Relaxed surfaces of AsP9In6Cd2Sn2 (P2)

Miller indices refer to the conventional cell with roughly a = 5.9 Å, b = 5.9 Å, c = 15.0 Å, beta = 101.4°. A slab's termination, or an adsorbate's site, needn't be the most stable one. Unless it was free, the lattice is the bulk crystal's, which may come from another functional.

A (22-1) slab (5 As, 10 Cd, 30 In, 45 P and 10 Sn atoms), relaxed in r2SCAN+rVV10 with the first 20 atoms held:
100
Lattice="8.3602 0 0 0.0071 29.306 0 0 0 22.8191" pbc="T T F"
As 0.039 -0.002 11.44
P 4.158 -0.002 11.379
In 2.139 1.543 11.403
In 6.24 1.479 11.402
P 4.187 5.847 11.403
P 0.01 5.867 11.417
In 2.105 7.324 11.414
In 6.273 7.324 11.402
P 4.2 11.673 11.443
P 8.349 11.675 11.376
In 2.096 13.106 11.449
In 6.275 13.17 11.37
P 4.227 17.629 11.418
P 8.339 17.627 11.387
Cd 2.101 19.037 11.398
Sn 6.284 19.095 11.42
P 0.021 23.435 11.41
P 4.188 23.455 11.406
Cd 2.093 24.918 11.408
Sn 6.295 24.86 11.411
P 4.191 11.551 6.836
P 4.186 5.813 6.868
As 4.204 29.161 6.941
P 0.087 17.459 7.028
P 4.121 17.475 7.016
P 0.068 23.284 7.029
P 4.137 23.277 7.024
P 8.356 29.118 6.985
P 0.004 5.628 7.122
P 0.008 11.455 7.123
In 2.162 12.741 7.62
In 6.217 12.74 7.621
Cd 6.287 18.65 7.605
Cd 6.28 24.501 7.62
In 2.028 1.085 7.685
In 6.339 1.129 7.667
In 2.121 6.945 7.656
In 6.25 6.948 7.652
Sn 2.103 18.686 7.729
Sn 2.106 24.478 7.717
Cd 4.189 4.549 9.127
Cd 4.187 10.39 9.163
In 4.22 27.848 9.245
In 8.343 27.838 9.218
P 2.118 3.017 9.312
P 6.254 3.012 9.34
Sn 0.005 4.401 9.334
P 2.135 8.83 9.336
P 6.242 8.833 9.331
Sn 0.01 10.194 9.309
P 6.264 14.66 9.265
In 4.24 16.214 9.253
In 8.324 16.173 9.251
P 6.28 20.514 9.314
P 2.104 20.572 9.349
In 4.221 22.017 9.264
In 8.343 22.01 9.261
P 2.103 26.399 9.299
As 2.119 14.676 9.355
P 6.28 26.341 9.352
P 2.103 20.571 13.447
P 2.087 3.016 13.492
P 6.292 3.01 13.465
Sn 4.191 4.405 13.51
P 2.068 8.837 13.48
P 6.318 8.825 13.486
Sn 4.198 10.195 13.513
P 2.085 14.674 13.466
P 6.284 20.513 13.523
In 4.222 22.013 13.544
P 6.269 26.341 13.47
P 2.103 26.4 13.517
In 4.216 27.862 13.534
As 6.299 14.66 13.554
In 0.046 16.214 13.555
In 4.159 16.175 13.556
In 8.347 22.012 13.561
In 8.339 27.825 13.642
Cd 0.007 4.541 13.664
Cd 0.01 10.388 13.652
In 2.118 1.088 15.128
In 6.255 1.132 15.146
Sn 2.105 18.71 15.097
Sn 2.113 24.479 15.099
In 6.311 6.942 15.165
In 2.072 6.951 15.161
In 6.348 12.68 15.236
In 2.042 12.8 15.163
Cd 6.277 18.617 15.204
Cd 6.27 24.496 15.198
P 4.19 5.643 15.713
P 4.161 11.457 15.698
P 0.101 17.474 15.794
P 4.101 17.453 15.785
P 0.07 23.294 15.787
P 4.134 23.262 15.792
P 8.36 29.221 15.788
P 0.014 5.795 15.934
As 4.208 29.069 15.912
P 0.059 11.549 15.98

A (22-1) slab (5 As, 10 Cd, 30 In, 45 P and 10 Sn atoms), relaxed in r2SCAN+rVV10 with the first 40 atoms held:
100
Lattice="8.3602 0 0 0.0071 29.306 0 0 0 24.9002" pbc="T T F"
As 0.039 -0.002 11.431
P 4.158 -0.002 11.37
In 2.139 1.543 11.394
In 6.24 1.479 11.393
P 4.187 5.847 11.394
P 0.01 5.867 11.408
In 2.105 7.324 11.405
In 6.273 7.324 11.393
P 4.2 11.673 11.434
P 8.349 11.675 11.367
In 2.096 13.106 11.44
In 6.275 13.17 11.361
P 4.227 17.629 11.409
P 8.339 17.627 11.378
Cd 2.101 19.037 11.389
Sn 6.284 19.095 11.411
P 0.021 23.435 11.401
P 4.188 23.455 11.397
Cd 2.093 24.918 11.399
Sn 6.295 24.86 11.402
P 2.135 2.976 13.499
P 6.247 2.973 13.468
Cd 0.01 4.384 13.479
Sn 4.193 4.442 13.501
P 2.096 8.802 13.487
P 6.29 8.781 13.491
Sn 4.204 10.206 13.492
Cd 8.361 10.264 13.489
P 2.073 14.65 13.46
As 6.315 14.65 13.521
In 4.155 16.131 13.483
In 0.054 16.196 13.484
P 2.102 20.499 13.484
P 6.286 20.52 13.498
In 0.02 21.977 13.495
In 4.188 21.977 13.483
P 2.115 26.325 13.524
P 6.264 26.328 13.457
In 0.011 27.758 13.53
In 4.19 27.822 13.451
P 4.187 5.836 6.887
As 4.206 29.186 6.93
P 8.357 29.141 6.974
P 0.004 5.645 7.129
P 0.051 23.251 7.063
P 4.153 23.251 7.064
Cd 6.282 24.482 7.628
In 2.029 1.087 7.673
In 6.339 1.132 7.659
In 2.127 6.947 7.72
In 6.245 6.952 7.716
Sn 2.103 24.396 7.759
Sn 0.012 10.617 8.972
Cd 4.19 4.506 9.089
As 2.121 14.404 9.102
P 6.257 14.384 9.098
P 6.278 20.261 9.168
In 4.209 27.83 9.227
In 8.353 27.814 9.186
P 2.113 3.019 9.317
P 6.26 3.014 9.346
Sn 0.005 4.392 9.305
P 6.417 8.858 9.347
In 4.315 21.914 9.28
In 8.249 21.903 9.269
P 2.103 26.389 9.274
P 6.279 26.351 9.335
P 1.958 8.853 9.353
Cd 4.186 9.884 9.643
P 2.104 20.754 9.631
In 4.254 15.717 9.78
In 8.305 15.659 9.796
In 2.015 12.753 15.117
Sn 2.111 18.633 15.124
In 2.148 7.075 15.219
In 6.238 7.06 15.228
In 6.382 12.659 15.172
Cd 6.277 18.62 15.153
Sn 2.113 24.661 15.498
In 2.072 1.428 15.586
In 6.311 1.47 15.586
Cd 6.304 24.752 15.623
P 8.363 29.287 15.571
P 4.173 11.437 15.673
P 4.131 17.378 15.739
P 0.055 23.203 15.701
P 4.174 23.208 15.694
As 4.215 29.255 15.68
P 4.188 5.745 15.759
P 0.016 5.883 15.764
P 0.077 17.401 15.75
P 0.054 11.422 15.866
In 8.341 27.294 17.183
Sn 0.017 3.883 17.318
In 4.258 27.148 17.26
Cd 4.186 3.77 17.385
P 2.078 25.988 17.7
P 2.018 2.651 17.901
P 6.364 2.675 17.909
P 6.349 26.048 17.927

A (10-3) slab (3 As, 6 Cd, 18 In, 27 P and 6 Sn atoms), relaxed in r2SCAN+rVV10 with the first 20 atoms held:
60
Lattice="5.914 0 0 0 20.8036 0 0 0 24.8941" pbc="T T F"
In 4.405 2.087 11.377
As 0.046 4.195 11.381
In 4.405 6.302 11.386
P 5.876 8.393 11.355
Sn 4.446 10.474 11.352
P 0.007 12.525 11.379
In 4.426 14.596 11.381
P 0.007 16.667 11.384
Sn 4.446 18.718 11.411
P 5.876 20.8 11.408
In 1.504 8.405 13.383
P 2.989 10.473 13.416
Cd 1.471 0.063 13.461
P 2.989 2.111 13.509
In 1.504 4.178 13.542
P 2.916 6.292 13.462
Cd 1.471 12.521 13.464
P 2.952 14.603 13.47
In 1.487 16.694 13.462
P 2.952 18.784 13.455
P 0.092 8.323 6.878
P 0.065 16.578 6.916
As 0.246 20.799 6.871
P 0.112 4.246 6.995
P 0.159 12.535 7.022
In 4.809 2.086 7.648
Sn 4.807 6.315 7.646
In 4.816 10.412 7.643
In 4.796 18.707 7.626
Sn 4.797 14.58 7.688
In 1.51 4.193 9.203
Cd 1.368 8.351 9.204
Cd 1.385 16.692 9.212
P 2.904 2.076 9.28
P 2.935 6.312 9.254
P 2.929 10.396 9.291
In 1.484 12.499 9.282
P 2.912 14.616 9.291
P 2.952 18.719 9.33
In 1.42 20.781 9.286
P 5.874 0.044 15.51
As 0.002 8.377 15.522
P 5.842 12.587 15.482
P 5.9 16.719 15.531
Sn 4.445 2.122 15.632
P 5.884 4.196 15.569
In 4.39 10.501 15.631
Sn 4.424 14.68 15.579
In 4.354 6.245 15.657
In 4.366 18.775 15.668
In 1.85 12.581 17.11
In 1.885 0.052 17.155
In 1.955 8.35 17.248
Cd 1.871 16.712 17.228
Cd 1.886 4.247 17.251
P 3.181 14.605 17.731
P 3.165 2.124 17.758
P 3.071 10.52 17.805
P 3.084 18.8 17.834
P 3.174 6.304 17.887

A (102) slab (3 As, 6 Cd, 18 In, 27 P and 6 Sn atoms), relaxed in r2SCAN+rVV10 with the first 20 atoms held:
60
Lattice="5.914 0 0 0 20.8107 0 0 0 24.858" pbc="T T F"
Cd 1.471 1.981 11.4
P 5.876 4.035 11.351
In 1.504 6.062 11.354
As 0.046 8.223 11.388
In 1.504 10.383 11.422
P 5.876 12.411 11.426
Cd 1.471 14.464 11.376
P 0.007 16.549 11.397
In 1.487 18.628 11.388
P 0.007 20.707 11.379
P 2.989 1.916 13.447
In 4.405 4.049 13.441
Sn 4.446 20.663 13.429
P 2.916 6.125 13.468
In 4.405 8.201 13.496
P 2.989 10.333 13.489
Sn 4.446 12.397 13.507
P 2.952 14.442 13.458
In 4.426 16.53 13.468
P 2.952 18.619 13.479
As 5.789 12.425 6.944
P 5.726 8.244 6.978
P 5.792 20.745 7.017
P 5.708 4.044 7.081
P 5.689 16.553 7.127
Cd 1.051 6.163 7.628
Cd 1.084 18.657 7.629
In 1.082 1.983 7.703
In 1.081 10.25 7.655
In 1.123 14.541 7.738
Sn 4.441 4.059 9.212
In 4.454 8.216 9.152
In 4.456 12.393 9.22
In 4.497 20.714 9.175
P 2.984 6.12 9.29
P 2.968 10.319 9.344
Sn 4.457 16.607 9.284
P 2.976 18.646 9.317
P 3 1.986 9.357
P 3.034 14.511 9.374
P 0.003 20.636 15.528
In 1.563 1.853 15.582
As 0.049 4.005 15.584
In 1.498 6.168 15.593
P 0.018 8.25 15.584
Cd 1.58 10.291 15.634
P 0.03 12.34 15.575
In 1.481 14.437 15.562
P 0.043 16.546 15.552
Cd 1.572 18.615 15.649
In 3.987 3.981 17.247
Sn 4.095 8.228 17.231
In 4.045 12.348 17.211
Sn 4.081 16.526 17.167
In 4.065 20.667 17.225
P 2.812 6.184 17.849
P 2.797 14.481 17.827
P 2.73 1.89 17.893
P 2.896 18.527 17.942
P 2.865 10.242 17.954

A (110) slab (3 As, 6 Cd, 18 In, 27 P and 6 Sn atoms), relaxed in r2SCAN+rVV10 with the first 20 atoms held:
60
Lattice="8.3602 0 0 2.0918 14.8018 0 0 0 26.1864" pbc="T T F"
P 4.187 4.608 11.328
P 8.37 4.627 11.344
In 2.105 6.07 11.547
In 6.273 6.072 11.535
P 8.349 10.382 12.124
P 4.2 10.37 12.19
In 6.275 11.863 12.329
In 2.096 11.788 12.398
P 2.135 1.469 13.006
P 6.247 1.471 12.975
Sn 4.193 2.92 13.215
Cd 8.37 2.866 13.185
P 2.096 7.238 13.817
P 6.29 7.217 13.818
Sn 4.204 8.628 14.02
Cd 8.361 8.686 14.025
P 2.073 13.032 14.616
As 6.315 13.024 14.677
In 4.155 14.495 14.848
In 8.414 14.559 14.858
P 4.192 5.205 6.916
P 8.37 5.007 7.086
P 4.193 10.94 7.642
In 2.112 6.195 7.816
In 6.272 6.201 7.811
P 8.367 10.801 7.901
In 2.16 11.998 8.589
In 6.221 12.006 8.589
P 2.092 2.038 8.729
P 6.298 2.013 8.714
Cd 4.205 3.519 8.888
Sn 8.367 3.393 9.063
P 2.138 7.864 9.721
P 6.243 7.869 9.716
Cd 4.188 9.424 9.739
Sn 8.372 9.214 9.861
P 6.266 13.659 10.495
In 2.155 0.433 10.634
In 6.225 0.401 10.618
As 2.116 13.678 10.574
P 8.369 3.997 15.462
P 4.192 4.076 15.483
In 2.065 5.496 15.708
In 6.318 5.494 15.721
P 4.17 9.786 16.272
P 8.374 9.831 16.33
In 2.119 11.29 16.542
In 6.248 11.224 16.623
Cd 4.185 2.03 16.934
P 1.982 0.895 17.147
P 6.389 0.903 17.179
Sn 8.374 2.523 17.561
Sn 8.384 7.717 17.642
Cd 4.176 7.703 17.707
P 2.042 6.401 18.125
P 6.338 6.438 18.12
In 8.383 13.531 18.459
In 4.171 13.568 18.485
P 6.265 12.281 18.959
As 2.11 12.119 19.078

A (11-1) slab (3 As, 6 Cd, 18 In, 27 P and 6 Sn atoms), relaxed in r2SCAN+rVV10 with the first 20 atoms held:
60
Lattice="8.3602 0 0 -2.0847 14.8008 0 0 0 26.1977" pbc="T T F"
In 6.24 2.644 11.336
In 2.139 2.708 11.328
P 4.158 1.174 11.523
As 0.039 1.183 11.583
Cd 0.001 11.637 12.17
Sn 4.204 11.58 12.181
P 2.096 10.189 12.375
P 6.29 10.169 12.382
Cd 0.01 5.814 12.991
Sn 4.193 5.874 13.005
P 2.135 4.423 13.209
P 6.247 4.416 13.179
In 4.183 0.002 13.792
In 6.279 14.75 13.879
P 4.172 13.324 14.009
P 0.023 13.331 14.076
In 2.096 9.02 14.649
In 6.288 9.022 14.661
P 0.01 7.557 14.859
P 4.194 7.58 14.869
As 4.202 0.356 7.147
P -0.006 0.322 7.194
In 2.037 1.668 7.715
In 6.34 1.709 7.691
P 2.046 9.373 8.063
P 6.339 9.379 8.067
Cd 4.19 10.666 8.482
Sn 0.015 10.672 8.552
Sn 0.009 5.433 8.72
P 2.014 3.846 8.996
P 6.373 3.843 9.029
Cd 4.192 5.026 9.227
In 2.129 14.217 9.637
In 6.257 14.2 9.6
P 4.191 12.74 9.928
P 0.014 12.784 9.862
In 2.084 8.467 10.477
In 6.301 8.457 10.473
P 0.016 6.981 10.735
P 4.189 7.024 10.722
P -0.006 1.816 15.624
In 2.061 3.356 15.578
In 6.318 3.388 15.565
As 4.205 1.817 15.692
Sn 0.021 12.169 16.343
P 2.141 10.81 16.483
P 6.252 10.821 16.475
Cd 4.193 12.371 16.457
Sn 0.014 6.341 17.153
Cd 4.178 6.416 17.267
P 2.056 4.908 17.527
P 6.318 4.93 17.517
In 4.255 0.111 17.645
In 8.313 0.199 17.571
P -0.01 13.759 18.299
In 2.127 9.136 18.38
In 6.257 9.142 18.373
P 4.236 13.89 18.553
P 0.01 7.971 19.113
P 4.194 8.097 19.256

A (11-1) slab (3 As, 6 Cd, 18 In, 27 P and 6 Sn atoms), relaxed in r2SCAN+rVV10 with the first 20 atoms held:
60
Lattice="8.3602 0 0 -2.0847 14.8008 0 0 0 26.1977" pbc="T T F"
In 6.24 2.644 11.336
In 2.139 2.708 11.328
P 4.158 1.174 11.523
As 0.039 1.183 11.583
Cd 0.001 11.637 12.17
Sn 4.204 11.58 12.181
P 2.096 10.189 12.375
P 6.29 10.169 12.382
Cd 0.01 5.814 12.991
Sn 4.193 5.874 13.005
P 2.135 4.423 13.209
P 6.247 4.416 13.179
In 4.183 0.002 13.792
In 6.279 14.75 13.879
P 4.172 13.324 14.009
P 0.023 13.331 14.076
In 2.096 9.02 14.649
In 6.288 9.022 14.661
P 0.01 7.557 14.859
P 4.194 7.58 14.869
As 4.203 0.36 7.149
P -0.004 0.328 7.198
In 2.04 1.678 7.726
In 6.339 1.716 7.703
P 2.05 9.372 8.071
P 6.342 9.375 8.075
Cd 4.194 10.661 8.49
Sn 0.018 10.67 8.555
Sn 0.005 5.464 8.652
P 6.383 3.848 9.038
P 1.999 3.853 9.006
Cd 4.191 5.005 9.23
In 2.13 14.219 9.634
In 6.259 14.201 9.598
P 4.192 12.74 9.93
P 0.015 12.784 9.866
In 6.315 8.444 10.479
In 2.078 8.455 10.483
P 0.02 6.961 10.729
P 4.193 7.02 10.724
P -0.005 1.817 15.631
In 2.063 3.349 15.568
In 6.316 3.38 15.554
As 4.204 1.815 15.699
Sn 0.021 12.166 16.339
P 2.142 10.811 16.481
P 6.25 10.821 16.474
Cd 4.193 12.371 16.455
Sn 0.015 6.361 17.158
Cd 4.179 6.457 17.294
P 2.072 4.969 17.466
P 6.303 4.992 17.455
In 4.253 0.104 17.648
In 8.312 0.193 17.571
P -0.012 13.751 18.299
In 2.118 9.151 18.391
In 6.266 9.157 18.384
P 4.236 13.886 18.554
P 0.01 7.979 19.126
P 4.194 8.141 19.273
